Relaxed structures from a DFT study of these cases:
- tetrakis(dimethylamido)hafnium adsorbed on a full inhibitor layer of butyl(dimethylamino)dimethylsilane (bound by SiMe2(nBu)(NMe2) + H* → SiC6H15* + C2H7N; 2.1 per nm²) on amorphous SiO2 with 4.1 OH per nm²
- the reaction O-H* + Hf(NMe2)4 → O-Hf(NMe2)3* + HNMe2 (Hf(NMe2)4 = tetrakis(dimethylamido)hafnium) at a full inhibitor layer of butyl(dimethylamino)dimethylsilane (bound by SiMe2(nBu)(NMe2) + H* → SiC6H15* + C2H7N; 2.1 per nm²) on amorphous SiO2 with 4.1 OH per nm²
- the reaction O-[C6H15Si]* + Hf(NMe2)4 → O-Hf(NMe2)3* + [C6H15Si]NMe2 (Hf(NMe2)4 = tetrakis(dimethylamido)hafnium) at a full inhibitor layer of butyl(dimethylamino)dimethylsilane (bound by SiMe2(nBu)(NMe2) + H* → SiC6H15* + C2H7N; 2.1 per nm²) on amorphous SiO2 with 4.1 OH per nm²
- tetrakis(dimethylamido)hafnium adsorbed on a full inhibitor layer of butyl(dimethylamino)dimethylsilane (bound by SiMe2(nBu)(NMe2) + H* → SiC6H15* + C2H7N; 2.1 per nm²), less one molecule per cell, on amorphous SiO2 with 4.1 OH per nm²
- the reaction O-H* + Hf(NMe2)4 → O-Hf(NMe2)3* + HNMe2 (Hf(NMe2)4 = tetrakis(dimethylamido)hafnium) at a full inhibitor layer of butyl(dimethylamino)dimethylsilane (bound by SiMe2(nBu)(NMe2) + H* → SiC6H15* + C2H7N; 2.1 per nm²), less one molecule per cell, on amorphous SiO2 with 4.1 OH per nm²
- the reaction O-[C6H15Si]* + Hf(NMe2)4 → O-Hf(NMe2)3* + [C6H15Si]NMe2 (Hf(NMe2)4 = tetrakis(dimethylamido)hafnium) at a full inhibitor layer of butyl(dimethylamino)dimethylsilane (bound by SiMe2(nBu)(NMe2) + H* → SiC6H15* + C2H7N; 2.1 per nm²), less one molecule per cell, on amorphous SiO2 with 4.1 OH per nm²

They can include metastable forms and reference structures, such as a clean host or a free molecule. Learned potentials proposed many of the starting structures, and made any amorphous part.

A slab (C26H78HfN4O60Si32), relaxed in r2SCAN+rVV10 with the first 34 atoms held:
201
Lattice="12.0481 0 0 -0.1842 12.0409 0 0 0 32.5" pbc="T T F"
H 6.495 8.504 6
H 1.397 2.37 6.221
H 5.891 4.253 6.189
H 11.44 11.547 6.236
O 0.269 11.591 6.618
O 0.771 2.226 6.933
O 8.161 3.645 7.092
H 10.633 4.226 7.212
Si 6.606 3.958 7.436
Si 6.571 8.685 7.449
Si 0.771 0.764 7.654
O 7.192 10.182 7.744
H 2.94 4.14 7.884
Si 9.444 3.98 8.027
O 5.941 2.668 8.148
O 7.549 7.546 8.092
O 5.076 8.57 8.086
O 2.237 0.405 8.21
O 6.488 5.182 8.481
O 9.145 0.083 8.704
O 11.695 0.874 8.784
O 9.067 5.368 8.81
O 3.884 10.753 8.875
O 9.703 2.679 8.951
Si 7.654 6.183 8.968
Si 7.948 10.878 9.001
Si 3.326 0.06 9.347
Si 10.2 1.178 9.301
Si 4.285 9.267 9.312
O 8.806 9.659 9.647
O 2.968 8.441 9.835
O 6.863 11.426 10.101
O 5.329 9.28 10.562
O 2.308 11.819 10.685
Si 3.021 4.303 9.333
O 3.025 5.897 9.478
O 4.476 1.162 9.663
Si 5.368 2.513 9.666
O 4.387 3.743 9.993
O 1.804 3.613 10.153
O 7.319 6.455 10.525
Si 2.848 7.028 10.588
O 6.559 2.626 10.783
O 10.337 1.071 10.901
Si 9.191 9.473 11.216
O 1.405 6.803 11.293
O 11.736 3.246 11.539
O 10.672 10.017 11.47
O 4.126 7.044 11.601
Si 1.303 3.323 11.668
O 9.007 7.965 11.743
Si 7.094 11.487 11.705
Si 10.493 2.305 11.936
O 9.075 3.149 11.854
Si 4.962 8.413 11.923
O 7.968 0.852 12.034
Si 7.606 2.417 12.004
Si 7.656 7.09 11.969
Si 2.003 0.302 12.131
O 8.157 10.347 12.107
O 1.978 1.936 12.2
O 0.306 11.849 12.321
O 6.408 7.992 12.507
O 1.661 4.589 12.646
O 5.847 11.347 12.72
Si 1.141 6.136 12.756
Si 11.428 10.617 12.765
O 3.978 9.283 12.858
O 7.925 5.973 13.085
O 11.67 6.178 13.333
O 0.305 9.39 13.263
O 2.728 11.632 13.272
O 10.789 1.79 13.425
O 7.084 2.773 13.49
H 9.331 3.903 13.588
O 1.915 7.179 13.752
O 10.356 11.222 13.839
H 4.227 2.448 13.951
Si 3.361 10.298 13.962
H 3.771 4.14 14.171
Si 1.136 8.503 14.337
H 7.906 10.239 14.282
Si 5.949 11.315 14.378
Si 10.31 0.678 14.503
O 9.306 4.25 14.49
Si 8.554 5.684 14.553
C 3.945 3.196 14.694
O 8.758 1.017 14.795
H 1.869 2.615 14.801
O 6.235 0.771 14.94
Si 7.389 1.9 14.861
Si 11.263 6.546 14.895
O 9.664 6.823 14.926
H 5.609 7.959 14.858
O 2.279 9.504 14.885
O 7.135 10.324 14.854
O 4.551 10.744 14.941
H 4.548 6.547 15.041
O 0.014 7.915 15.348
H 4.802 3.335 15.359
C 2.715 2.772 15.48
C 5.13 7.298 15.582
O 7.43 5.598 15.701
O 11.179 0.765 15.842
O 11.717 5.365 15.854
H 2.894 1.807 15.969
H 2.185 4.768 16.004
H 7.401 3.768 16.091
O 7.283 2.809 16.177
H 4.437 7.91 16.166
H 10.401 9.685 16.323
C 2.307 3.806 16.523
H 1.185 10.924 16.617
H 0.494 2.637 16.736
Si 6.431 6.543 16.669
H 7.955 8.479 16.675
H 8.993 10.682 16.716
C 9.998 10.4 17.044
H 4.298 0.197 17.198
H 3.13 3.956 17.23
Si 11.081 11.903 17.249
H 5.118 1.764 17.257
C 1.022 3.424 17.288
H 9.746 3.579 17.389
Si 11.873 4.844 17.421
C 7.479 7.866 17.441
H 7.331 0.482 17.482
H 5.27 4.528 17.51
H 6.242 10.995 17.464
C 0.815 11.427 17.519
H 1.609 0.291 17.628
C 4.688 0.968 17.879
C 10.174 4.368 18.012
H 9.505 5.234 17.96
C 5.689 5.431 17.97
H 3.82 6.509 18.045
H 2.669 9.381 17.973
H 9.884 9.877 17.998
H 1.474 6.586 18.057
H 8.262 7.446 18.078
H 6.87 8.534 18.055
C 6.586 11.818 18.111
H 1.259 2.999 18.269
H 9.616 1.265 18.436
H 3.838 1.384 18.428
C 0.501 6.255 18.432
H 11.876 7.117 18.406
H 6.481 5.089 18.647
C 10.618 0.89 18.656
C 4.599 6.188 18.745
H 0.309 9.664 18.673
C 1.007 10.51 18.732
N 5.666 0.421 18.796
H 7.295 11.389 18.831
H 11.258 1.747 18.87
C 2.418 9.948 18.879
H 3.138 10.773 18.936
H 10.176 4.017 19.047
H 5.025 7.111 19.162
H 7.797 2.439 19.487
H 3.456 4.516 19.474
H 0.63 5.963 19.477
H 10.55 0.285 19.565
H 0.746 11.051 19.651
C 3.941 5.411 19.883
H 5.576 9.664 19.996
H 1.809 8.252 20.081
C 2.546 9.059 20.108
H 3.533 8.602 20.183
H 3.139 6.029 20.298
H 7.21 9.15 20.446
H 3.731 2.441 20.495
C 7.905 2.732 20.535
H 7.776 3.825 20.588
H 2.218 1.536 20.677
H 5.615 4.258 20.662
Hf 5.755 0.467 20.818
H 8.941 2.52 20.843
C 6.262 9.549 20.842
C 4.907 5.02 20.992
H 2.377 9.633 21.022
C 3.145 1.835 21.196
H 5.477 5.89 21.333
N 6.941 2.039 21.362
H 5.839 8.782 21.509
N 6.455 10.813 21.523
N 3.906 0.692 21.652
H 4.378 4.61 21.854
H 2.858 2.499 22.026
H 8.404 10.357 22.211
H 2.035 11.623 22.278
C 7.429 10.704 22.586
C 6.968 2.515 22.729
C 3.009 11.975 22.653
H 6.751 3.593 22.789
H 3.589 11.1 22.953
H 7.584 11.673 23.066
H 7.95 2.355 23.201
H 6.219 1.995 23.336
H 7.107 9.99 23.359
H 2.99 0.536 23.552

A slab (C26H78HfN4O60Si32), relaxed in r2SCAN+rVV10 with the first 34 atoms held:
201
Lattice="12.0481 0 0 -0.1842 12.0409 0 0 0 32.5" pbc="T T F"
H 6.495 8.504 6
H 1.397 2.37 6.221
H 5.891 4.253 6.189
H 11.44 11.547 6.236
O 0.269 11.591 6.618
O 0.771 2.226 6.933
O 8.161 3.645 7.092
H 10.633 4.226 7.212
Si 6.606 3.958 7.436
Si 6.571 8.685 7.449
Si 0.771 0.764 7.654
O 7.192 10.182 7.744
H 2.94 4.14 7.884
Si 9.444 3.98 8.027
O 5.941 2.668 8.148
O 7.549 7.546 8.092
O 5.076 8.57 8.086
O 2.237 0.405 8.21
O 6.488 5.182 8.481
O 9.145 0.083 8.704
O 11.695 0.874 8.784
O 9.067 5.368 8.81
O 3.884 10.753 8.875
O 9.703 2.679 8.951
Si 7.654 6.183 8.968
Si 7.948 10.878 9.001
Si 3.326 0.06 9.347
Si 10.2 1.178 9.301
Si 4.285 9.267 9.312
O 8.806 9.659 9.647
O 2.968 8.441 9.835
O 6.863 11.426 10.101
O 5.329 9.28 10.562
O 2.308 11.819 10.685
Si 3.003 4.291 9.33
O 2.981 5.884 9.491
O 4.47 1.164 9.659
Si 5.36 2.517 9.666
O 4.374 3.746 9.988
O 1.788 3.57 10.127
O 7.314 6.456 10.521
Si 2.837 7.031 10.586
O 6.527 2.625 10.797
O 10.345 1.092 10.902
Si 9.179 9.473 11.219
O 1.39 6.847 11.298
O 11.717 3.276 11.549
O 10.662 10.015 11.47
Si 1.283 3.318 11.648
O 4.12 7.038 11.594
Si 7.09 11.499 11.705
O 9.039 3.163 11.769
O 9 7.965 11.753
Si 10.45 2.352 11.93
Si 4.972 8.398 11.92
O 7.958 0.863 12.04
Si 7.601 2.436 12
Si 7.668 7.059 11.97
Si 1.999 0.304 12.128
O 8.146 10.349 12.109
O 1.96 1.939 12.212
O 0.307 11.841 12.321
O 6.405 7.941 12.52
O 1.678 4.604 12.587
Si 1.148 6.139 12.741
O 5.839 11.356 12.719
Si 11.426 10.612 12.758
O 3.993 9.268 12.868
O 7.989 5.906 13.039
O 0.301 9.377 13.248
O 11.685 6.153 13.343
O 2.729 11.628 13.263
O 10.77 1.799 13.408
O 7.08 2.776 13.496
H 4.034 3.767 13.653
O 1.914 7.173 13.758
O 10.367 11.214 13.847
Si 3.362 10.296 13.953
Si 1.137 8.506 14.325
H 7.899 10.247 14.292
Si 5.94 11.316 14.374
Si 10.305 0.681 14.475
O 9.365 4.185 14.488
Si 8.59 5.615 14.511
C 4.028 3.511 14.714
O 8.75 0.986 14.779
H 4.277 2.451 14.807
O 7.111 10.305 14.844
Si 7.396 1.891 14.851
H 1.91 3.179 14.9
Si 11.277 6.55 14.89
O 9.674 6.774 14.918
H 5.418 7.85 14.932
O 2.273 9.509 14.879
O 4.541 10.748 14.941
O 6.236 0.765 14.959
H 10.114 4.087 15.089
H 4.833 4.076 15.192
H 2.389 4.841 15.166
H 4.39 6.449 15.274
O 0.008 7.92 15.34
C 2.684 3.803 15.363
O 7.397 5.551 15.592
C 5.041 7.201 15.725
O 11.171 0.8 15.823
O 11.705 5.356 15.884
H 7.355 3.758 16.051
O 7.333 2.796 16.176
H 4.436 7.826 16.39
H 2.032 0.423 16.591
H 7.719 8.609 16.576
H 9.753 9.943 16.579
Si 6.479 6.476 16.651
H 8.57 11.233 16.803
C 2.682 3.559 16.865
H 0.541 10.356 16.884
H 4.559 0.56 17.024
H 0.667 2.792 16.983
H 2.24 6.708 17.032
H 3.162 2.596 17.07
C 9.49 10.801 17.204
Si 11.055 0.005 17.291
C 7.575 7.815 17.311
H 3.099 10.426 17.304
H 3.305 4.314 17.357
Si 0.328 5.173 17.411
C 1.274 3.567 17.467
H 5.571 4.38 17.569
H 8.556 7.425 17.592
C 0.443 11.174 17.61
C 1.707 12.035 17.592
C 1.456 6.608 17.788
H 0.92 7.557 17.843
C 4.396 0.096 17.999
C 5.967 5.303 18.01
C 2.963 11.266 17.992
H 7.132 8.267 18.201
H 9.252 10.422 18.203
H 5.105 11.556 18.236
H 1.77 0.849 18.268
H 9.731 1.789 18.346
H 10.31 4.233 18.382
H 7.963 4.571 18.417
H 1.325 3.287 18.528
H 10.307 5.993 18.503
C 10.657 1.264 18.6
C 10.937 5.104 18.59
H 5.132 5.753 18.564
H 0.358 10.682 18.588
H 4.316 0.897 18.741
H 11.446 2.004 18.737
H 1.95 6.441 18.751
C 7.105 4.963 18.976
H 2.805 10.829 18.986
H 7.595 0.349 19.198
H 6.719 10.041 19.228
H 10.126 8.146 19.327
H 7.46 5.88 19.465
H 10.501 0.752 19.556
H 6.479 2.996 19.562
H 11.264 5.033 19.631
H 10.768 9.735 19.745
C 6.722 3.948 20.047
H 11.71 8.291 20.125
C 10.686 8.697 20.098
C 7.637 0.297 20.298
C 6.822 10.039 20.323
H 5.806 4.282 20.548
H 8.371 1.032 20.632
H 8.753 3.416 20.595
H 7.109 9.028 20.632
H 0.654 0.449 20.693
H 6.65 0.61 20.672
H 5.824 10.25 20.738
N 7.8 11.012 20.76
C 7.829 3.75 21.075
H 9.337 6.666 21.206
H 0.465 10.777 21.151
N 10.041 8.647 21.393
C 0.222 11.783 21.502
H 8.049 4.687 21.593
H 10.844 1.93 21.661
H 7.555 3.008 21.828
C 9.915 7.302 21.894
Hf 9.379 10.485 21.937
N 10.881 11.869 21.887
H 10.897 6.82 22.021
H 0.891 12.012 22.345
C 10.728 1.135 22.416
H 9.684 1.162 22.755
H 9.41 7.303 22.862
H 11.356 1.403 23.278
H 6.592 10.278 23.39
N 8.641 10.334 23.823
C 7.261 10.276 24.253
H 10.593 10.41 24.602
H 7.058 9.368 24.84
C 9.556 10.349 24.947
H 6.996 11.136 24.887
H 9.464 9.44 25.559
H 9.377 11.209 25.611

A slab (C26H78HfN4O60Si32), relaxed in r2SCAN+rVV10 with the first 34 atoms held:
201
Lattice="12.0481 0 0 -0.1842 12.0409 0 0 0 32.5" pbc="T T F"
H 6.495 8.504 6
H 1.397 2.37 6.221
H 5.891 4.253 6.189
H 11.44 11.547 6.236
O 0.269 11.591 6.618
O 0.771 2.226 6.933
O 8.161 3.645 7.092
H 10.633 4.226 7.212
Si 6.606 3.958 7.436
Si 6.571 8.685 7.449
Si 0.771 0.764 7.654
O 7.192 10.182 7.744
H 2.94 4.14 7.884
Si 9.444 3.98 8.027
O 5.941 2.668 8.148
O 7.549 7.546 8.092
O 5.076 8.57 8.086
O 2.237 0.405 8.21
O 6.488 5.182 8.481
O 9.145 0.083 8.704
O 11.695 0.874 8.784
O 9.067 5.368 8.81
O 3.884 10.753 8.875
O 9.703 2.679 8.951
Si 7.654 6.183 8.968
Si 7.948 10.878 9.001
Si 3.326 0.06 9.347
Si 10.2 1.178 9.301
Si 4.285 9.267 9.312
O 8.806 9.659 9.647
O 2.968 8.441 9.835
O 6.863 11.426 10.101
O 5.329 9.28 10.562
O 2.308 11.819 10.685
Si 3.019 4.304 9.333
O 3.019 5.898 9.482
O 4.476 1.162 9.664
Si 5.368 2.514 9.667
O 4.386 3.744 9.993
O 1.801 3.612 10.15
O 7.311 6.462 10.521
Si 2.846 7.03 10.591
O 6.558 2.632 10.784
O 10.344 1.069 10.9
Si 9.191 9.473 11.216
O 1.403 6.807 11.3
O 11.735 3.246 11.544
O 10.675 10.013 11.466
O 4.124 7.047 11.604
Si 1.302 3.323 11.666
O 9.006 7.964 11.741
Si 7.098 11.488 11.707
Si 10.495 2.301 11.937
O 9.079 3.15 11.852
Si 4.963 8.415 11.924
O 7.979 0.853 12.013
Si 7.611 2.415 11.998
Si 7.651 7.093 11.964
Si 2.005 0.302 12.131
O 8.159 10.347 12.109
O 1.978 1.935 12.197
O 0.309 11.846 12.319
O 6.405 7.993 12.514
O 1.662 4.587 12.644
O 5.862 11.363 12.742
Si 1.143 6.134 12.762
Si 11.441 10.605 12.758
O 3.987 9.291 12.861
O 7.918 5.967 13.068
O 0.327 9.379 13.241
O 11.675 6.177 13.344
O 2.731 11.635 13.272
O 10.789 1.778 13.423
O 7.093 2.754 13.49
H 9.339 3.928 13.566
O 1.923 7.169 13.761
O 10.378 11.201 13.846
H 4.35 2.389 13.903
H 3.785 4.06 13.997
Si 3.365 10.303 13.963
Si 1.146 8.5 14.331
H 7.915 10.244 14.34
Si 5.953 11.318 14.402
Si 10.313 0.659 14.496
O 9.328 4.277 14.468
Si 8.556 5.702 14.536
C 4.022 3.172 14.589
O 8.752 0.968 14.763
H 2.012 2.405 14.756
Si 7.409 1.884 14.858
Si 11.249 6.567 14.897
O 9.652 6.859 14.895
O 2.285 9.502 14.881
O 7.122 10.311 14.884
O 6.242 0.77 14.982
H 5.473 7.963 15.034
O 4.547 10.753 14.951
H 4.519 6.466 15.118
H 4.871 3.419 15.233
O 0.016 7.928 15.341
C 2.826 2.727 15.416
H 2.054 4.694 15.677
O 7.436 5.608 15.682
C 5.057 7.211 15.71
O 11.153 0.77 15.849
O 11.659 5.399 15.887
H 3.092 1.851 16.017
H 7.46 3.773 16.056
O 7.375 2.812 16.163
C 2.294 3.834 16.317
H 10.465 9.671 16.297
H 4.332 7.721 16.353
H 1.276 11.154 16.358
H 0.489 2.667 16.573
Si 6.421 6.455 16.721
H 7.773 8.517 16.847
H 9.072 10.621 16.836
H 3.086 4.182 16.991
C 1.062 3.414 17.137
C 10.108 10.355 17.07
Si 11.162 11.884 17.228
C 0.929 11.488 17.343
H 5.187 4.45 17.37
Si 11.956 4.847 17.42
H 1.654 0.383 17.54
H 4.309 0.817 17.465
H 5.746 1.862 17.506
H 9.812 3.623 17.55
H 3.148 9.794 17.52
C 7.413 7.778 17.567
H 5.621 10.786 17.586
H 7.031 11.858 17.59
C 5.783 5.185 17.925
H 1.668 6.515 17.884
H 10.09 9.804 18.015
C 5.041 1.301 18.129
H 1.363 2.93 18.073
H 8.276 7.368 18.099
C 10.307 4.388 18.154
H 9.653 5.265 18.183
H 0.783 9.495 18.174
C 6.273 11.389 18.238
H 6.627 4.619 18.34
H 6.791 8.307 18.294
C 0.735 6.218 18.373
H 0.098 7.105 18.437
C 1.297 10.439 18.397
C 2.798 10.183 18.484
H 9.726 1.143 18.573
H 3.317 11.135 18.633
C 10.768 0.834 18.692
H 4.493 2.038 18.738
H 4.172 6.445 18.666
H 11.371 1.732 18.844
H 6.787 10.711 18.924
N 5.713 0.334 18.979
C 4.95 5.781 19.066
H 10.392 4.008 19.175
H 3.555 4.17 19.349
H 0.977 5.904 19.392
H 0.934 10.756 19.384
H 7.723 2.322 19.513
H 2.69 8.262 19.495
H 10.831 0.231 19.603
H 2.507 1.169 19.571
C 3.177 9.234 19.611
H 5.588 6.417 19.692
H 4.257 9.069 19.652
C 4.289 4.726 19.948
H 7.606 3.908 20.298
H 5.042 3.994 20.264
C 7.722 2.826 20.483
C 2.297 1.325 20.632
H 2.87 9.644 20.579
H 1.917 2.354 20.754
H 1.475 0.646 20.908
Hf 5.43 0.725 20.927
H 8.716 2.69 20.94
H 2.836 6.042 20.89
C 3.606 5.319 21.173
N 6.663 2.316 21.325
N 3.476 1.084 21.428
H 7.941 11.687 21.606
H 7.64 9.942 21.72
H 3.134 4.542 21.78
H 4.327 5.843 21.807
N 5.941 11.178 21.993
C 7.359 10.924 22.133
H 5.3 9.187 22.326
H 6.349 4.137 22.362
C 6.564 3.072 22.554
H 4.079 10.435 22.607
C 5.143 10.208 22.709
C 3.203 1.221 22.845
H 2.877 2.239 23.113
H 7.495 3.03 23.141
H 2.415 0.526 23.175
H 5.758 2.69 23.19
H 7.676 10.936 23.188
H 4.095 0.994 23.441
H 5.385 10.191 23.784

A slab (C18H54O60Si32), relaxed in r2SCAN+rVV10 with the first 34 atoms held:
164
Lattice="12.0481 0 0 -0.1842 12.0409 0 0 0 30" pbc="T T F"
H 6.495 8.504 6
H 1.397 2.37 6.221
H 5.891 4.253 6.189
H 11.44 11.547 6.236
O 0.269 11.591 6.618
O 0.771 2.226 6.933
O 8.161 3.645 7.092
H 10.633 4.226 7.212
Si 6.606 3.958 7.436
Si 6.571 8.685 7.449
Si 0.771 0.764 7.654
O 7.192 10.182 7.744
H 2.94 4.14 7.884
Si 9.444 3.98 8.027
O 5.941 2.668 8.148
O 7.549 7.546 8.092
O 5.076 8.57 8.086
O 2.237 0.405 8.21
O 6.488 5.182 8.481
O 9.145 0.083 8.704
O 11.695 0.874 8.784
O 9.067 5.368 8.81
O 3.884 10.753 8.875
O 9.703 2.679 8.951
Si 7.654 6.183 8.968
Si 7.948 10.878 9.001
Si 3.326 0.06 9.346
Si 10.2 1.178 9.301
Si 4.285 9.267 9.312
O 8.806 9.659 9.647
O 2.968 8.441 9.835
O 6.863 11.426 10.101
O 5.329 9.28 10.562
O 2.308 11.819 10.685
Si 3.023 4.302 9.333
O 3.026 5.896 9.477
O 4.475 1.162 9.663
Si 5.37 2.512 9.668
O 4.389 3.743 9.993
O 1.807 3.61 10.154
O 7.308 6.463 10.52
Si 2.849 7.027 10.585
O 6.556 2.624 10.79
O 10.34 1.071 10.9
Si 9.189 9.472 11.217
O 1.403 6.802 11.286
O 11.735 3.245 11.536
O 10.669 10.017 11.47
O 4.124 7.044 11.601
Si 1.301 3.321 11.667
O 9.003 7.962 11.741
Si 7.096 11.486 11.708
Si 10.49 2.307 11.933
O 9.072 3.151 11.852
Si 4.962 8.413 11.923
O 7.981 0.849 12.02
Si 7.608 2.41 12.007
Si 7.649 7.091 11.964
Si 2.005 0.304 12.131
O 8.154 10.342 12.109
O 1.98 1.938 12.209
O 0.306 11.855 12.313
O 6.403 7.989 12.515
O 1.654 4.589 12.643
Si 1.136 6.137 12.748
O 5.859 11.361 12.74
Si 11.436 10.616 12.758
O 3.981 9.286 12.858
O 7.916 5.959 13.063
O 0.325 9.392 13.241
O 11.664 6.184 13.32
O 2.726 11.631 13.272
O 10.784 1.789 13.42
O 7.094 2.744 13.501
H 9.326 3.909 13.583
O 1.915 7.175 13.746
O 10.379 11.215 13.85
H 3.706 3.987 13.945
H 4.463 2.394 14.016
Si 3.362 10.299 13.962
Si 1.14 8.503 14.324
H 7.908 10.225 14.318
Si 5.953 11.307 14.4
Si 10.315 0.675 14.498
O 9.313 4.268 14.48
Si 8.549 5.696 14.533
C 4.086 3.218 14.622
O 8.757 0.978 14.78
Si 7.401 1.876 14.877
Si 11.243 6.566 14.874
O 9.647 6.853 14.887
O 2.282 9.499 14.882
O 7.125 10.299 14.874
O 4.547 10.74 14.947
O 6.245 0.752 14.992
H 2.222 2.215 15.023
H 5.409 7.924 15.023
H 4.501 6.403 15.131
H 4.935 3.644 15.163
O 0.006 7.927 15.327
C 3 2.753 15.579
H 2.021 4.641 15.555
O 7.429 5.616 15.679
C 5.021 7.17 15.711
O 11.174 0.801 15.838
O 11.666 5.392 15.854
H 7.457 3.751 16.082
O 7.333 2.796 16.185
H 3.414 2.035 16.297
C 2.34 3.915 16.313
H 10.562 9.712 16.29
H 1.371 11.33 16.299
H 4.286 7.666 16.353
H 0.577 2.716 16.654
Si 6.419 6.466 16.713
H 7.818 8.492 16.734
H 3.082 4.438 16.93
H 9.176 10.612 16.92
C 10.23 10.373 17.093
C 1.137 3.503 17.175
Si 11.239 11.934 17.218
C 1.024 11.609 17.301
H 5.321 4.396 17.434
Si -0.053 4.915 17.405
H 3.329 10.054 17.387
H 1.712 0.515 17.531
C 7.41 7.828 17.498
H 9.879 3.657 17.591
H 1.65 6.664 17.791
C 5.84 5.207 17.961
H 0.985 9.576 18.039
H 10.283 9.808 18.027
H 1.465 3.072 18.127
H 8.24 7.439 18.092
C 10.363 4.448 18.169
H 9.696 5.316 18.171
H 6.783 8.438 18.155
C 0.73 6.353 18.295
H 0.062 7.218 18.322
C 1.449 10.534 18.305
H 6.716 4.737 18.425
C 2.961 10.345 18.377
H 9.787 1.156 18.576
H 4.096 6.337 18.584
H 3.432 11.308 18.604
C 10.84 0.883 18.68
H 11.417 1.801 18.8
C 4.93 5.793 19.044
H 10.46 4.104 19.201
H 2.889 8.348 19.22
H 0.984 6.092 19.325
H 1.074 10.783 19.306
H 3.717 4.062 19.417
H 4.452 9.144 19.416
C 3.372 9.309 19.414
H 10.943 0.299 19.599
H 5.482 6.539 19.629
C 4.357 4.743 19.991
H 5.174 4.131 20.387
H 3.082 9.621 20.42
H 2.777 6.014 20.762
C 3.57 5.362 21.138
H 3.108 4.603 21.771
H 4.218 5.974 21.769

A slab (C18H54O60Si32), relaxed in r2SCAN+rVV10 with the first 34 atoms held:
164
Lattice="12.0481 0 0 -0.1842 12.0409 0 0 0 30" pbc="T T F"
H 6.495 8.504 6
H 1.397 2.37 6.221
H 5.891 4.253 6.189
H 11.44 11.547 6.235
O 0.269 11.591 6.618
O 0.771 2.226 6.933
O 8.161 3.645 7.092
H 10.633 4.226 7.212
Si 6.606 3.958 7.436
Si 6.571 8.685 7.449
Si 0.771 0.764 7.654
O 7.192 10.182 7.744
H 2.94 4.14 7.884
Si 9.444 3.98 8.027
O 5.941 2.668 8.148
O 7.549 7.546 8.092
O 5.076 8.57 8.086
O 2.237 0.405 8.21
O 6.488 5.182 8.481
O 9.145 0.083 8.704
O 11.695 0.874 8.784
O 9.067 5.368 8.81
O 3.884 10.753 8.875
O 9.703 2.679 8.951
Si 7.654 6.183 8.968
Si 7.948 10.878 9.001
Si 3.326 0.06 9.346
Si 10.2 1.178 9.301
Si 4.285 9.267 9.312
O 8.806 9.659 9.647
O 2.968 8.441 9.835
O 6.863 11.426 10.101
O 5.329 9.28 10.562
O 2.308 11.819 10.685
Si 3.021 4.301 9.332
O 3.024 5.894 9.478
O 4.476 1.162 9.663
Si 5.369 2.513 9.668
O 4.387 3.743 9.993
O 1.805 3.606 10.15
O 7.309 6.461 10.52
Si 2.846 7.027 10.585
O 6.555 2.627 10.789
O 10.338 1.068 10.9
Si 9.186 9.475 11.219
O 1.397 6.803 11.282
O 11.735 3.237 11.537
O 10.665 10.022 11.48
O 4.121 7.044 11.602
Si 1.301 3.317 11.664
O 9.003 7.964 11.741
Si 7.094 11.49 11.707
O 9.075 3.154 11.848
Si 10.488 2.303 11.935
Si 4.963 8.411 11.921
O 7.978 0.853 12.019
Si 7.61 2.416 12.003
Si 7.651 7.091 11.963
Si 2.004 0.303 12.131
O 8.15 10.345 12.111
O 1.984 1.937 12.208
O 0.302 11.86 12.315
O 6.404 7.989 12.513
O 1.648 4.588 12.638
Si 1.13 6.135 12.743
O 5.855 11.368 12.738
Si 11.434 10.623 12.767
O 3.987 9.29 12.854
O 7.915 5.96 13.064
O 0.327 9.4 13.245
O 11.66 6.183 13.322
O 2.721 11.627 13.273
O 10.773 1.79 13.426
O 7.099 2.757 13.496
H 9.333 3.913 13.598
O 1.913 7.17 13.739
H 4.558 2.603 13.92
H 3.755 4.171 13.882
O 10.381 11.221 13.865
Si 3.366 10.298 13.96
Si 1.144 8.5 14.318
H 7.911 10.256 14.33
Si 5.947 11.324 14.398
Si 10.301 0.681 14.51
C 4.156 3.4 14.543
O 9.309 4.275 14.494
Si 8.546 5.706 14.536
O 8.741 0.985 14.78
Si 7.389 1.89 14.874
H 2.342 2.306 14.91
Si 11.24 6.573 14.876
O 9.645 6.865 14.882
O 2.296 9.481 14.876
O 7.124 10.325 14.88
O 4.545 10.748 14.948
O 6.224 0.774 14.982
H 5.504 7.992 14.977
H 4.991 3.839 15.095
H 4.528 6.514 15.088
O 0.011 7.929 15.325
C 3.084 2.875 15.484
H 2.005 4.71 15.482
O 7.428 5.634 15.686
C 5.071 7.265 15.667
O 11.138 0.819 15.861
O 11.653 5.404 15.862
H 7.453 3.762 16.089
H 3.527 2.168 16.196
O 7.311 2.809 16.184
C 2.356 3.988 16.229
H 1.342 11.147 16.154
H 4.349 7.802 16.289
H 10.641 9.715 16.327
H 0.629 2.723 16.499
Si 6.425 6.519 16.698
H 1.695 0.712 16.8
H 7.85 8.53 16.755
H 3.061 4.537 16.863
H 9.281 10.635 16.984
C 1.151 11.748 17.048
C 1.169 3.491 17.067
C 10.337 10.384 17.133
Si 11.351 11.947 17.204
H 5.323 4.446 17.396
Si -0.071 4.842 17.383
H 9.915 3.483 17.474
C 7.443 7.848 17.503
H 1.724 9.14 17.63
C 5.777 5.287 17.937
H 1.585 6.589 17.933
H 1.517 3.009 17.987
H 3.037 11.272 17.969
C 10.349 4.278 18.086
H 9.645 5.117 18.088
H 8.276 7.43 18.075
H 10.404 9.824 18.069
H 6.833 8.444 18.187
C 1.971 11.19 18.213
C 0.657 6.231 18.387
H 3.977 6.409 18.362
H 6.629 4.859 18.479
H -0.023 7.083 18.456
C 1.663 9.736 18.548
C 11.081 0.852 18.739
H 10.02 1.114 18.745
H 11.657 1.772 18.838
C 4.761 5.883 18.918
H 0.627 9.645 18.895
H 10.43 3.913 19.112
H 1.819 11.807 19.109
H 3.545 4.136 19.212
H 3.641 9.199 19.245
H 0.89 5.9 19.403
H 5.25 6.645 19.538
H 11.277 0.238 19.623
C 2.607 9.168 19.598
C 4.098 4.852 19.831
H 2.367 8.131 19.839
H 5.771 3.498 20.136
H 3.354 5.362 20.453
H 2.559 9.748 20.523
C 5.079 4.104 20.723
H 5.671 4.801 21.322
H 4.558 3.436 21.41
